Relaxed crystal structures

Cu6Au3Ge (P21/m), relaxed in r2SCAN:
{"group": "P2_1/m", "cell": {"a": 7.156, "b": 4.397, "c": 9.42, "beta": 111.46}, "sites": [["Cu", "2e", -0.0004, 0.25, 0.3202], ["Cu", "2e", 0.1893, 0.25, 0.1325], ["Cu", "2e", 0.3876, 0.25, 0.9268], ["Cu", "2e", 0.6005, 0.25, 0.7239], ["Cu", "2e", 0.7821, 0.25, 0.5387], ["Cu", "2e", 0.9946, 0.25, 0.8305], ["Au", "2e", 0.1724, 0.25, 0.6216], ["Au", "2e", 0.5836, 0.25, 0.2254], ["Au", "2e", 0.7948, 0.25, 0.0209], ["Ge", "2e", 0.3796, 0.25, 0.4217]]}

Cu13Be3Ge2 (P-6m2), relaxed in r2SCAN:
{"group": "P-6m2", "cell": {"a": 7.598, "c": 4.086}, "sites": [["Be", "3j", 0.1058, 0.8942, 0], ["Cu", "3j", 0.4452, 0.5548, 0], ["Cu", "3j", 0.7852, 0.2148, 0], ["Cu", "1b", 0, 0, 0.5], ["Ge", "1d", "1/3", "2/3", 0.5], ["Ge", "1f", "2/3", "1/3", 0.5], ["Cu", "6m", 0.3258, -0.0028, 0.5]]}

Cu7BeGe (Cm), relaxed in r2SCAN:
{"group": "Cm", "cell": {"a": 13.172, "b": 7.628, "c": 6.196, "beta": 89.59}, "sites": [["Be", "2a", 0.106, 0, 0], ["Be", "4b", 0.9469, 0.1663, 0.0059], ["Cu", "2a", 0.4436, 0, 0.0011], ["Cu", "4b", 0.7773, 0.3336, 0.0055], ["Ge", "2a", 0.78, 0, 0.0076], ["Cu", "4b", 0.106, 0.3239, 0.0035], ["Ge", "2a", 0.2211, 0, 0.3379], ["Ge", "2a", 0.5541, 0, 0.3458], ["Cu", "2a", 0.8902, 0, 0.3344], ["Cu", "4b", 0.2213, 0.3335, 0.3468], ["Cu", "4b", 0.5531, 0.3381, 0.3315], ["Cu", "4b", 0.8899, 0.3297, 0.336], ["Cu", "2a", -0.001, 0, 0.6926], ["Cu", "2a", 0.3329, 0, 0.6737], ["Cu", "2a", 0.6656, 0, 0.6808], ["Cu", "4b", -0.0023, 0.3283, 0.6789], ["Cu", "4b", 0.3351, 0.3333, 0.6759], ["Cu", "4b", 0.6648, 0.3374, 0.6801]]}

Cu28Be3Ge5 (Cm), relaxed in r2SCAN:
{"group": "Cm", "cell": {"a": 13.202, "b": 7.692, "c": 8.29, "beta": 90}, "sites": [["Be", "2a", 0.1058, 0, 0], ["Be", "4b", 0.9451, 0.1661, 0.0003], ["Cu", "2a", 0.4431, 0, 0.004], ["Cu", "4b", 0.7756, 0.3334, 0.0058], ["Cu", "2a", 0.7858, 0, 0.0081], ["Cu", "4b", 0.107, 0.3246, 0.0047], ["Ge", "2a", 0.222, 0, 0.2547], ["Ge", "2a", 0.556, 0, 0.256], ["Ge", "2a", 0.8894, 0, 0.2579], ["Cu", "4b", 0.2212, 0.334, 0.2571], ["Cu", "4b", 0.5547, 0.3378, 0.2474], ["Cu", "4b", 0.8903, 0.3297, 0.2496], ["Cu", "2a", 0.1084, 0, 0.5087], ["Cu", "2a", 0.4437, 0, 0.504], ["Cu", "2a", 0.7771, 0, 0.511], ["Cu", "4b", 0.1095, 0.3308, 0.5085], ["Cu", "4b", 0.4443, 0.3349, 0.51], ["Cu", "4b", 0.777, 0.3321, 0.5062], ["Cu", "2a", -0.0037, 0, 0.7733], ["Ge", "2a", 0.3305, 0, 0.7535], ["Ge", "2a", 0.6641, 0, 0.762], ["Cu", "4b", -0.0034, 0.3302, 0.758], ["Cu", "4b", 0.3327, 0.3341, 0.7604], ["Cu", "4b", 0.6619, 0.3376, 0.7593]]}

Cu28Be3Ge5 (P31m), relaxed in LDA:
{"group": "P31m", "cell": {"a": 8.718, "c": 6.109}, "sites": [["Be", "3c", 0.1643, 0, 0], ["Ge", "3c", 0.6692, 0, -0.0059], ["Cu", "6d", 0.494, 0.1638, -0.0071], ["Cu", "1a", 0, 0, 0.3167], ["Ge", "2b", "1/3", "2/3", 0.3328], ["Cu", "3c", 0.4975, 0, 0.3328], ["Cu", "6d", 0.3269, 0.1625, 0.3289], ["Cu", "3c", 0.838, 0, 0.6721], ["Cu", "3c", 0.3269, 0, 0.6648], ["Cu", "6d", 0.4998, 0.8346, 0.6622]]}

Cu29Be3Ge4 (Cm), relaxed in r2SCAN:
{"group": "Cm", "cell": {"a": 8.838, "b": 15.256, "c": 6.2, "beta": 89.96}, "sites": [["Be", "2a", 0.164, 0, 0.005], ["Be", "4b", 0.9252, 0.0819, -0.0034], ["Ge", "2a", 0.6755, 0, -0.0064], ["Ge", "4b", 0.6715, 0.3306, -0.0049], ["Cu", "4b", 0.4168, 0.083, -0.0082], ["Cu", "4b", 0.9226, 0.2471, -0.0084], ["Cu", "4b", 0.6756, 0.1632, -0.0088], ["Cu", "2a", 0.0036, 0, 0.3149], ["Cu", "4b", 0.006, 0.3323, 0.3251], ["Cu", "2a", 0.5077, 0, 0.3218], ["Cu", "4b", 0.7556, 0.2488, 0.3284], ["Cu", "4b", 0.2524, 0.0827, 0.3214], ["Cu", "4b", 0.0034, 0.165, 0.327], ["Cu", "4b", 0.7598, 0.0835, 0.3268], ["Cu", "2a", 0.8409, 0, 0.6694], ["Cu", "4b", 0.5855, 0.4182, 0.673], ["Ge", "2a", 0.3355, 0, 0.6515], ["Cu", "4b", 0.8411, 0.1645, 0.6585], ["Cu", "4b", 0.0884, 0.4156, 0.6536], ["Cu", "4b", 0.5899, 0.2493, 0.656], ["Cu", "4b", 0.3402, 0.169, 0.6546]]}

Cu29Be3Ge4 (P31m), relaxed in r2SCAN:
{"group": "P31m", "cell": {"a": 8.81, "c": 6.215}, "sites": [["Cu", "3c", 0.1696, 0, 0.995], ["Ge", "3c", 0.6619, 0, 0.0061], ["Cu", "6d", 0.4971, 0.1656, 0.9984], ["Ge", "1a", 0, 0, 0.3393], ["Cu", "2b", "1/3", "2/3", 0.3366], ["Cu", "3c", 0.498, 0, 0.3439], ["Cu", "6d", 0.3359, 0.1644, 0.3447], ["Cu", "3c", 0.832, 0, 0.6711], ["Be", "3c", 0.3374, 0, 0.6639], ["Cu", "6d", 0.4981, 0.8321, 0.6674]]}

Cu29Be3Ge4 (C2/m), relaxed in r2SCAN:
{"group": "C2/m", "cell": {"a": 10.955, "b": 3.674, "c": 20.603, "beta": 90.12}, "sites": [["Be", "2a", 0, 0, 0], ["Be", "4i", 0.3328, 0, 0.0002], ["Cu", "4i", 0.1668, 0, 0.0675], ["Cu", "4i", 0.5005, 0, 0.0665], ["Cu", "4i", 0.8334, 0, 0.0673], ["Cu", "4i", -0.0001, 0, 0.1511], ["Cu", "4i", 0.3332, 0, 0.1523], ["Cu", "4i", 0.6688, 0, 0.1521], ["Cu", "4i", 0.1684, 0, 0.2375], ["Ge", "4i", 0.5005, 0, 0.2383], ["Cu", "4i", 0.8334, 0, 0.2391], ["Cu", "4i", 0, 0, 0.3273], ["Cu", "4i", 0.3342, 0, 0.3255], ["Cu", "4i", 0.668, 0, 0.3239], ["Ge", "4i", 0.1668, 0, 0.4128], ["Cu", "4i", 0.5001, 0, 0.4142], ["Cu", "4i", 0.834, 0, 0.4113], ["Cu", "2c", 0, 0, 0.5], ["Cu", "4i", 0.3336, 0, 0.4981]]}
